Relaxed surfaces of Pd5Ge2 (C2/c)

Miller indices refer to the conventional cell with roughly a = 12.9 Å, b = 6.2 Å, c = 5.6 Å, beta = 94.9°. A slab's termination, or an adsorbate's site, needn't be the most stable one. Unless it was free, the lattice is the bulk crystal's, which may come from another functional.

A (021) slab (16 Ge and 40 Pd atoms), relaxed in r2SCAN:
56
Lattice="8.5766 0 0 0.1821 9.3481 0 0 0 25.2268" pbc="T T F"
Ge 1.61 0.991 7.355
Pd 1.793 7.923 7.995
Pd 5.516 5.453 8.117
Pd 7.805 3.096 8.214
Pd 3.826 0.443 8.345
Pd 8.453 5.837 8.409
Ge 4.097 7.362 8.413
Ge 6.13 1.213 8.615
Pd 2.735 5.301 8.938
Pd 8.471 0.55 9.043
Pd 2.019 2.571 9.104
Pd 6.493 8.066 9.115
Pd 4.709 3.071 9.336
Ge 6.871 4.67 9.877
Ge 0.331 7.567 9.968
Pd 2.399 9.168 10.571
Pd 7.053 2.309 10.778
Pd 0.63 4.262 10.84
Pd 4.561 6.885 10.78
Pd 5.032 0.355 10.976
Ge 0.836 1.8 11.148
Ge 3.003 4.862 11.295
Pd 7.35 6.314 11.65
Pd 8.016 9.117 11.733
Pd 3.231 2.416 11.752
Pd 5.361 4.334 11.804
Pd 1.524 6.795 11.978
Ge 3.634 8.427 12.504
Ge 5.585 1.974 12.723
Pd 7.694 3.605 13.249
Pd 3.857 6.066 13.422
Pd 1.203 1.283 13.493
Pd 5.988 7.984 13.474
Pd 1.868 4.087 13.577
Ge 6.215 5.538 13.931
Ge 8.382 8.6 14.079
Pd 4.004 0.698 14.251
Pd 4.657 3.515 14.447
Pd 8.588 6.138 14.387
Pd 2.165 8.091 14.449
Pd 6.819 1.232 14.656
Ge 0.311 2.833 15.259
Ge 2.347 5.73 15.35
Pd 4.509 7.33 15.891
Pd 2.726 2.334 16.112
Pd 7.199 7.829 16.123
Pd 0.565 0.503 16.184
Pd 6.483 5.1 16.289
Ge 3.088 9.187 16.612
Ge 5.121 3.038 16.814
Pd 0.765 4.564 16.818
Pd 5.21 0.609 16.882
Pd 1.413 7.305 17.013
Pd 3.702 4.947 17.109
Pd 7.425 2.478 17.232
Ge 7.426 0.061 17.872

A (210) slab (20 Ge and 50 Pd atoms), relaxed in r2SCAN:
70
Lattice="5.4746 0 0 -1.266 17.7305 0 0 0 24.6885" pbc="T T F"
Pd 4.488 11.186 7.572
Ge 1.427 11.414 7.733
Ge 4.972 2.423 7.769
Pd 1.918 6.223 7.791
Pd 2.858 13.42 7.804
Ge 1.58 15.65 7.943
Pd 3.7 0.347 7.955
Pd 1.014 0.559 8.031
Ge -0.476 6.849 7.968
Pd 0.13 13.675 7.988
Pd 2.463 2.99 8.088
Pd 3.468 8.752 8.179
Pd 0.743 9.1 8.451
Pd 3.97 15.855 8.755
Pd 5.107 4.449 9.025
Ge 2.06 4.648 9.811
Pd 2.848 11.248 9.763
Pd 3.542 6.626 10.009
Ge 4.101 13.575 9.973
Pd 1.172 16.903 10.029
Pd 0.134 11.671 10.14
Ge 0.076 0.069 10.236
Pd 3.974 1.981 10.234
Pd 0.785 6.815 10.244
Ge 2.254 8.814 10.349
Pd 1.665 14.07 10.338
Pd 1.213 2.393 10.6
Pd 4.679 9.118 10.937
Pd -0.982 15.342 11.611
Pd 3.624 4.45 11.748
Ge 4.818 6.718 12.214
Pd 1.782 10.344 12.17
Ge 1.433 15.587 12.213
Pd 2.844 17.603 12.222
Pd 0.916 4.846 12.32
Pd 3.293 12.884 12.368
Pd 1.364 0.128 12.466
Ge 2.776 2.144 12.475
Pd 2.426 7.386 12.519
Ge -0.609 11.013 12.474
Pd 0.584 13.28 12.941
Pd 5.191 2.389 13.077
Pd -0.47 8.613 13.751
Pd 2.996 15.338 14.088
Ge 1.955 8.916 14.339
Pd 2.544 3.661 14.351
Pd 3.424 10.916 14.444
Pd 4.074 6.06 14.549
Pd 0.234 15.75 14.455
Ge 4.133 17.661 14.452
Pd 3.037 0.827 14.659
Ge 0.107 4.156 14.715
Pd 0.667 11.105 14.68
Pd 1.361 6.483 14.925
Ge 2.149 13.083 14.877
Pd -0.899 13.281 15.664
Pd 0.238 1.876 15.934
Pd 3.466 8.63 16.238
Pd 0.741 8.979 16.51
Pd 1.746 14.741 16.6
Ge 2.629 2.08 16.745
Pd 4.079 4.056 16.7
Ge 4.684 10.882 16.721
Pd 3.195 17.171 16.658
Pd 0.509 17.384 16.734
Pd 1.351 4.311 16.885
Pd 2.29 11.508 16.897
Ge -0.764 15.307 16.919
Ge 2.782 6.316 16.955
Pd -0.279 6.545 17.117

A (20-1) slab (12 Ge and 30 Pd atoms), relaxed in r2SCAN:
42
Lattice="6.1619 0 0 -3.0809 8.0041 0 0 0 25.8639" pbc="T T F"
Ge 1.528 4.465 7.329
Pd -0.362 6.19 7.289
Pd 0.078 2.48 7.428
Pd 3.937 4.15 7.502
Ge 1.473 0.384 7.633
Pd 2.747 6.657 7.791
Pd 3.856 0.663 8.072
Pd 2.136 2.539 9.33
Ge 4.556 2.738 9.383
Pd 0.178 4.605 9.403
Pd -0.055 0.825 9.631
Ge 1.5 6.86 9.913
Pd -0.933 7.144 9.891
Pd 3.255 5.025 10.081
Ge 1.521 1.215 11.492
Pd 3.897 0.764 11.606
Pd -0.462 2.965 11.561
Pd 3.201 7.214 11.866
Pd 0.843 5.576 12.008
Ge -1.551 5.167 12.137
Pd 2.645 3.318 12.158
Pd 0.436 1.374 13.706
Ge 1.551 7.53 13.727
Pd -0.843 7.121 13.856
Pd 2.961 5.483 13.998
Pd 3.543 1.728 14.303
Pd -0.816 3.929 14.258
Ge 1.56 3.478 14.372
Pd 2.907 7.672 15.783
Pd 0.933 5.552 15.973
Ge -1.5 5.836 15.951
Pd 3.136 3.867 16.233
Pd 2.903 0.088 16.46
Ge 4.686 1.955 16.481
Pd 0.945 2.154 16.534
Pd -0.775 4.029 17.792
Pd 3.415 6.04 18.073
Ge 1.608 4.309 18.231
Pd 5.306 0.543 18.362
Pd 3.003 2.212 18.436
Ge 1.553 0.227 18.535
Pd 0.362 6.507 18.575

A (111) slab (12 Ge and 30 Pd atoms), relaxed in r2SCAN with the first 14 atoms held:
42
Lattice="7.1075 0 0 -2.1834 7.9481 0 0 0 25.0856" pbc="T T F"
Pd 3.467 2.877 10.946
Pd 5.446 0.812 11.173
Ge 2.803 0.507 11.607
Ge 1.709 4.484 11.603
Pd 0.827 2.186 11.784
Pd -0.643 5.347 12.176
Ge 5.583 3.048 12.356
Ge 4.489 7.026 12.353
Pd 1.847 6.72 12.787
Pd 3.826 4.655 13.013
Pd 3.528 1.854 13.626
Pd -0.664 7.701 13.701
Pd 6.436 1.635 14.14
Pd 1.336 3.737 14.065
Pd 0.782 6.698 7.193
Ge 1.226 0.366 7.785
Ge 0.203 4.401 7.824
Pd 2.718 4.683 7.834
Pd 5.344 5.943 8.208
Ge 2.988 7.016 8.357
Pd 6.084 1.272 8.451
Ge 4.149 2.909 8.502
Pd 1.356 2.557 8.978
Pd 3.41 0.65 9.147
Pd 0.815 5.855 9.831
Pd 5.999 3.698 9.918
Pd -1.305 7.785 10.274
Pd 3.681 5.744 10.385
Pd -1.222 4.583 14.845
Pd 4.021 6.807 14.766
Ge 4.354 0.421 15.356
Ge 3.288 4.472 15.405
Pd 1.211 6.087 15.463
Pd 1.782 1.512 15.862
Ge -1.033 7.119 16.315
Ge -0.215 2.932 16.377
Pd 4.371 2.645 16.564
Pd 6.299 0.623 16.94
Pd 1.847 3.905 17.252
Pd 3.818 5.871 17.353
Pd -0.649 5.084 17.513
Pd 1.251 7.854 17.499

A (311) slab (24 Ge and 60 Pd atoms), relaxed in r2SCAN:
84
Lattice="8.2426 0 0 -1.7534 9.184 0 0 0 30.7397" pbc="T T F"
Pd 7.003 3.24 7.514
Pd 0.423 0.178 7.615
Pd 4.564 1.868 7.574
Pd 2.842 5.871 7.791
Ge 4.761 4.369 7.911
Ge 0.661 4.706 7.866
Pd 5.028 7.518 8.327
Pd 0.402 7.158 8.408
Ge 2.505 0.874 8.509
Ge 6.551 0.897 8.547
Pd 2.631 3.3 8.839
Pd 6.592 5.389 9.233
Pd 2.698 8.703 9.179
Pd 0.138 2.24 9.699
Pd 5.389 2.939 10.079
Pd 1.032 4.888 10.296
Pd -0.676 8.862 10.316
Pd 3.514 6.211 10.418
Ge 5.667 7.27 10.647
Ge 1.271 7.361 10.741
Pd 6.638 0.418 11.006
Pd 3.243 1.375 11.002
Ge 3.186 3.839 11.306
Ge 7.281 3.828 11.384
Pd -0.643 6.345 11.874
Pd 1.132 2.726 12.34
Pd 5.149 4.965 12.315
Pd 2.803 8.334 12.316
Pd 5.771 2.302 12.864
Pd 1.965 5.578 12.872
Pd -0.104 9.023 13.005
Pd 5.532 7.714 13.093
Ge 7.744 0.991 13.432
Ge 3.642 1.088 13.571
Pd -0.529 4.346 13.891
Pd 3.466 3.475 14.019
Ge -0.551 6.803 14.303
Ge 3.561 6.77 14.257
Pd 5.726 0.18 14.732
Pd 0.895 2.153 15.096
Pd 5.572 5.653 15.115
Pd 1.498 7.871 15.09
Pd 5.948 2.883 15.65
Pd 1.873 5.1 15.624
Pd 6.55 8.6 15.643
Pd 3.473 1.39 16.008
Ge -0.247 3.951 16.437
Ge 3.884 3.984 16.483
Pd 3.98 7.279 16.721
Pd -0.268 6.407 16.849
Ge 5.556 0.482 17.169
Ge 1.454 0.579 17.307
Pd 1.914 3.039 17.647
Pd 7.549 1.73 17.734
Pd 5.48 5.176 17.868
Pd 1.675 8.452 17.876
Pd 4.643 2.42 18.424
Pd 2.297 5.789 18.424
Pd 6.313 8.028 18.399
Pd -0.155 4.409 18.866
Ge 0.164 6.926 19.356
Ge 4.259 6.915 19.434
Pd 5.956 0.194 19.738
Pd 2.561 1.152 19.734
Ge 6.174 3.392 19.999
Ge 1.779 3.483 20.093
Pd 3.932 4.543 20.322
Pd -0.121 1.891 20.424
Pd 6.414 5.866 20.444
Pd 2.056 7.814 20.661
Pd -0.935 8.513 21.041
Pd 0.853 5.364 21.507
Pd 4.747 2.051 21.561
Pd 4.815 7.453 21.901
Ge 2.648 0.673 22.193
Ge 6.694 0.696 22.231
Pd 7.043 3.595 22.332
Pd 2.418 3.236 22.413
Ge 2.684 6.385 22.828
Pd 4.603 4.882 22.948
Ge 6.784 6.047 22.873
Pd 0.533 1.391 23.125
Pd 0.442 7.514 23.226
Pd 2.881 8.886 23.166

A (201) slab (12 Ge and 30 Pd atoms), relaxed in r2SCAN:
42
Lattice="6.1619 0 0 -3.0809 8.8276 0 0 0 24.8337" pbc="T T F"
Pd 0.104 2.822 7.362
Ge 1.559 0.82 7.494
Pd 3.998 1.022 7.527
Ge 1.601 4.923 7.476
Pd 3.291 7.566 7.492
Pd 0.351 6.998 7.705
Pd 3.957 4.754 7.849
Pd 2.219 2.772 9.085
Ge 4.65 2.75 9.311
Pd -0.163 0.681 9.386
Pd 0.137 4.683 9.428
Ge -1.518 6.598 9.352
Pd -0.437 8.775 9.67
Pd 2.24 6.614 9.868
Pd 3.948 4.577 11.032
Pd 0.211 2.595 11.316
Ge 1.541 8.533 11.347
Pd -0.171 6.591 11.438
Pd 3.42 1.848 11.52
Ge 1.536 4.651 11.502
Pd -2.233 8.609 11.85
Pd 2.233 6.542 12.984
Ge 1.545 1.672 13.331
Pd -0.339 4.476 13.314
Pd 0.171 8.56 13.396
Pd 2.87 3.728 13.517
Ge -1.541 6.618 13.487
Pd 5.295 1.746 13.802
Pd -2.24 8.537 14.966
Pd 0.437 6.375 15.164
Pd 2.944 1.64 15.406
Pd 3.244 5.642 15.448
Ge 4.592 3.574 15.522
Ge 1.518 8.553 15.482
Pd 0.862 3.551 15.748
Pd 5.286 1.569 16.985
Pd -0.351 8.153 17.129
Pd -0.917 5.301 17.307
Ge 1.522 5.504 17.34
Pd 2.871 7.585 17.342
Ge 1.48 1.4 17.358
Pd 2.977 3.501 17.472

A (22-1) slab (20 Ge and 50 Pd atoms), relaxed in r2SCAN:
70
Lattice="7.1075 0 0 -3.4614 12.0233 0 0 0 26.4973" pbc="T T F"
Ge 3.052 8.287 7.365
Pd 4.262 6.232 7.724
Pd 1.523 6.032 7.823
Ge 0.145 10.907 7.776
Pd 2.806 10.711 7.948
Pd 3.502 3.625 8.019
Pd -1.809 9.076 7.968
Pd 0.302 1.752 8.357
Pd 4.605 1.067 8.465
Pd -0.984 4.387 8.522
Pd 0.949 8.658 8.533
Ge -0.763 6.902 8.69
Ge 1.363 3.936 9.011
Pd -1.703 11.375 9.411
Pd 3.354 7.781 9.806
Ge 6.581 0.138 9.926
Pd 2.441 1.944 10.183
Ge 4.468 3.567 10.235
Pd 0.974 10.827 10.207
Pd 0.901 6.237 10.524
Pd -1.073 8.711 10.626
Pd 5.127 5.924 10.832
Pd -0.041 3.156 10.897
Ge 1.476 8.626 11.144
Pd 4.909 1.339 11.272
Pd 3.494 10.05 11.427
Ge -0.71 11.926 11.613
Pd 2.437 4.232 11.739
Pd 0.386 0.666 12.202
Ge 0.031 5.071 12.475
Pd 2.832 6.889 12.608
Pd 5.001 3.663 12.737
Ge -2.287 8.33 12.709
Pd 1.369 11.193 13.041
Pd 0.301 8.063 13.181
Pd 2.927 1.754 13.316
Pd -1.602 10.647 13.456
Ge 5.515 1.488 13.788
Pd 5.335 6.154 13.76
Pd 0.397 2.928 13.889
Ge 3.197 4.746 14.023
Pd 2.843 9.151 14.295
Pd 0.792 5.585 14.758
Ge 0.477 9.915 14.884
Pd 3.38 11.791 15.071
Pd -1.681 8.478 15.226
Ge 1.752 1.191 15.353
Pd 3.269 6.661 15.6
Pd 5.209 3.893 15.665
Pd 4.301 1.106 15.872
Pd 2.327 3.581 15.974
Ge -1.239 6.25 16.262
Pd 0.788 7.873 16.314
Pd -1.207 11.014 16.291
Ge 3.755 9.68 16.572
Pd -0.126 2.036 16.691
Pd 1.47 10.466 17.086
Ge 1.865 5.882 17.486
Ge 3.991 2.915 17.807
Pd 2.279 1.16 17.965
Pd 4.213 5.43 17.975
Pd -1.377 8.75 18.032
Pd 2.926 8.065 18.14
Pd 5.037 0.742 18.529
Pd -0.274 6.193 18.478
Pd -3.039 11.129 18.549
Pd 1.706 3.786 18.674
Ge -0.378 10.933 18.721
Pd 6.074 3.585 18.773
Ge 0.176 1.53 19.133

A (13-1) slab (24 Ge and 60 Pd atoms), relaxed in r2SCAN:
84
Lattice="9.3498 0 0 3.4092 12.0382 0 0 0 26.4289" pbc="T T F"
Ge 10.245 8.065 7.383
Ge 6.812 0.324 7.922
Pd 7.831 8.164 8.029
Pd 12.416 10.845 7.982
Pd 8.823 1.711 8.224
Pd 5.646 10.007 8.284
Pd 4.355 0.008 8.599
Ge 1.558 0.317 8.689
Pd 9.803 10.073 8.713
Pd 5.439 4.522 8.943
Pd 9.752 6.16 8.882
Ge 7.32 6.018 8.993
Pd 2.515 8.115 9.146
Pd 5.211 7.368 9.232
Pd 3.107 2.363 9.359
Ge 1.194 3.958 9.553
Pd 6.037 1.87 9.783
Ge 7.496 9.878 9.754
Pd 8.111 3.834 10.018
Pd 3.043 5.537 9.955
Pd 11.422 11.925 10.186
Pd 4.131 9.859 10.627
Pd 0.648 1.751 10.658
Pd 9.079 8.125 10.759
Ge 11.05 9.656 10.929
Pd 6.053 11.852 10.92
Ge 4.661 3.59 10.973
Pd 8.917 11.288 11.236
Pd 6.839 6.033 11.405
Ge 7.667 1.799 11.643
Ge 4.778 7.672 11.585
Pd 9.635 5.497 11.704
Pd 2.341 3.572 11.856
Pd 2.338 7.452 12.048
Pd 6.69 9.273 11.973
Pd 4.325 1.526 12.475
Pd 4.286 5.456 12.567
Pd 3.398 11.826 12.663
Ge 1.899 1.355 12.837
Pd 6.298 3.518 12.838
Ge 8.325 7.342 12.918
Pd 9.219 3.012 13.16
Pd 10.375 9.699 13.269
Ge 1.919 5.369 13.511
Pd 3.946 9.193 13.591
Ge 8.345 11.356 13.592
Pd 6.845 0.885 13.766
Pd 5.958 7.255 13.862
Pd 5.919 11.185 13.954
Pd 7.906 5.259 14.38
Pd 3.553 3.438 14.456
Pd 7.903 9.139 14.573
Pd 9.959 7.214 14.725
Ge 5.466 5.039 14.843
Ge 11.926 10.912 14.786
Pd 3.404 6.678 15.024
Pd 1.327 1.423 15.193
Pd 4.191 0.859 15.508
Ge 8.544 3.055 15.5
Ge 5.582 9.121 15.456
Pd 10.515 4.586 15.67
Pd 6.113 2.852 15.802
Pd 9.596 10.96 15.771
Pd 8.172 0.786 16.243
Pd 11.482 8.877 16.411
Pd 7.201 7.174 16.474
Pd 4.207 10.841 16.646
Ge 2.748 2.833 16.674
Ge 9.05 8.753 16.876
Pd 7.136 10.348 17.07
Pd 5.033 5.343 17.197
Pd 7.729 4.596 17.283
Ge 2.924 6.693 17.435
Pd 9.841 6.551 17.547
Pd 4.805 8.189 17.486
Ge 5.277 0.355 17.74
Pd 9.79 2.638 17.716
Pd 2.48 0.665 17.83
Pd 4.598 2.704 18.145
Pd 10.771 11 18.205
Pd 7.178 1.866 18.447
Pd 2.413 4.547 18.4
Ge 9.373 0.349 18.507
Ge 9.349 4.646 19.046

A (11-1) slab (12 Ge and 30 Pd atoms), relaxed in r2SCAN:
42
Lattice="7.1075 0 0 3.1586 7.6134 0 0 0 26.4104" pbc="T T F"
Pd 4.504 1.767 7.671
Pd 1.979 3.997 7.841
Pd 7.162 0.708 8.068
Ge 2.241 1.667 8.379
Ge 3.444 5.88 8.375
Pd 8.181 6.718 8.57
Pd 4.895 3.94 9.342
Pd 5.407 6.972 9.343
Ge 5.426 1.337 9.829
Pd 7.529 2.767 9.927
Ge 6.955 5.134 9.916
Pd 2.498 4.775 10.386
Pd 2.988 1.862 10.723
Pd 0.282 0.163 11.133
Pd 7.643 7.212 11.36
Pd 4.95 5.392 11.735
Pd 5.545 2.47 12.063
Pd 7.589 4.492 12.276
Ge 1.05 2.125 12.424
Ge 2.6 5.948 12.493
Pd 3.035 3.428 13.14
Pd 2.377 0.162 13.271
Ge 5.971 5.255 13.917
Ge 4.362 1.465 13.987
Pd 8.089 6.711 14.135
Pd 6.974 1.12 14.347
Pd 3.62 5.812 14.676
Pd 8.035 3.991 15.051
Pd 5.13 3.427 15.278
Pd 2.424 1.728 15.688
Pd 6.072 6.428 16.024
Pd 4.99 0.823 16.483
Ge 8.723 6.07 16.495
Ge 7.093 2.253 16.581
Pd 3.163 4.232 17.067
Pd 3.676 7.263 17.069
Pd 7.497 4.485 17.841
Ge 3.171 1.922 18.031
Ge 5.126 5.323 18.036
Pd 5.357 2.882 18.342
Pd 6.591 7.206 18.57
Pd 0.908 1.822 18.74

A (51-1) slab (20 Ge and 50 Pd atoms), relaxed in r2SCAN with the first 28 atoms held:
70
Lattice="8.2426 0 0 -3.6939 11.6555 0 0 0 24.9805" pbc="T T F"
Pd 3.707 6.54 10.53
Pd -2.394 10.54 10.719
Ge 0.677 1.408 10.771
Ge 4.803 1.405 10.773
Pd 4.709 3.872 10.86
Pd 0.601 5.784 11.023
Pd 0.135 8.667 11.126
Pd 3.573 9.167 11.616
Pd 6.8 0.394 11.719
Pd 2.692 2.307 11.882
Ge 2.599 4.774 11.969
Ge 6.724 4.771 11.971
Pd -2.14 7.294 12.023
Pd 0.001 11.294 12.213
Pd 0.071 3.113 12.768
Pd 2.212 7.114 12.957
Ge -2.527 9.634 13.012
Ge 1.59 9.637 13.009
Pd 1.073 0.445 13.098
Pd 5.208 2.358 13.261
Pd 4.742 5.24 13.364
Pd -0.064 5.741 13.854
Pd -0.53 8.623 13.957
Pd 3.605 10.536 14.121
Ge 3.088 1.344 14.209
Ge 7.205 1.347 14.207
Pd 2.466 3.867 14.261
Pd 4.607 7.868 14.451
Pd 1.656 9.295 7.492
Pd 6.71 3.884 7.608
Ge 0.805 11.576 7.646
Pd 5.158 7.138 7.717
Ge -2.974 11.467 7.871
Pd 2.46 6.366 7.971
Pd 0.682 2.244 8.224
Ge 4.446 4.858 8.347
Pd -1.063 10.007 8.262
Pd 6.748 0.603 8.392
Pd 4.625 2.357 8.438
Ge 0.406 5.009 8.45
Pd -0.076 7.424 8.5
Pd 4.135 9.489 8.807
Pd 2.722 0.808 9.482
Pd 2.354 3.926 9.452
Ge 2.059 8.165 9.649
Pd 6.424 5.672 9.689
Ge -2.135 8.185 9.719
Pd 1.477 10.673 9.893
Pd 7.059 2.791 10.153
Pd 1.255 11.617 14.827
Pd 6.838 3.734 15.087
Ge 2.207 6.223 15.261
Ge 6.255 6.243 15.332
Pd 1.89 8.736 15.292
Pd 1.043 1.944 15.499
Pd -2.282 10.482 15.528
Pd 4.179 4.918 16.173
Pd 7.383 0.395 16.542
Pd 0.147 6.983 16.48
Ge -0.334 9.398 16.53
Pd 5.26 2.149 16.589
Ge 3.868 9.549 16.634
Pd 1.135 4.401 16.719
Pd 3.083 0.508 16.757
Pd -2.389 8.041 17.01
Ge 3.045 2.941 17.109
Ge -0.734 2.832 17.335
Pd 3.156 7.27 17.264
Pd 1.604 10.524 17.372
Pd -1.584 5.113 17.489
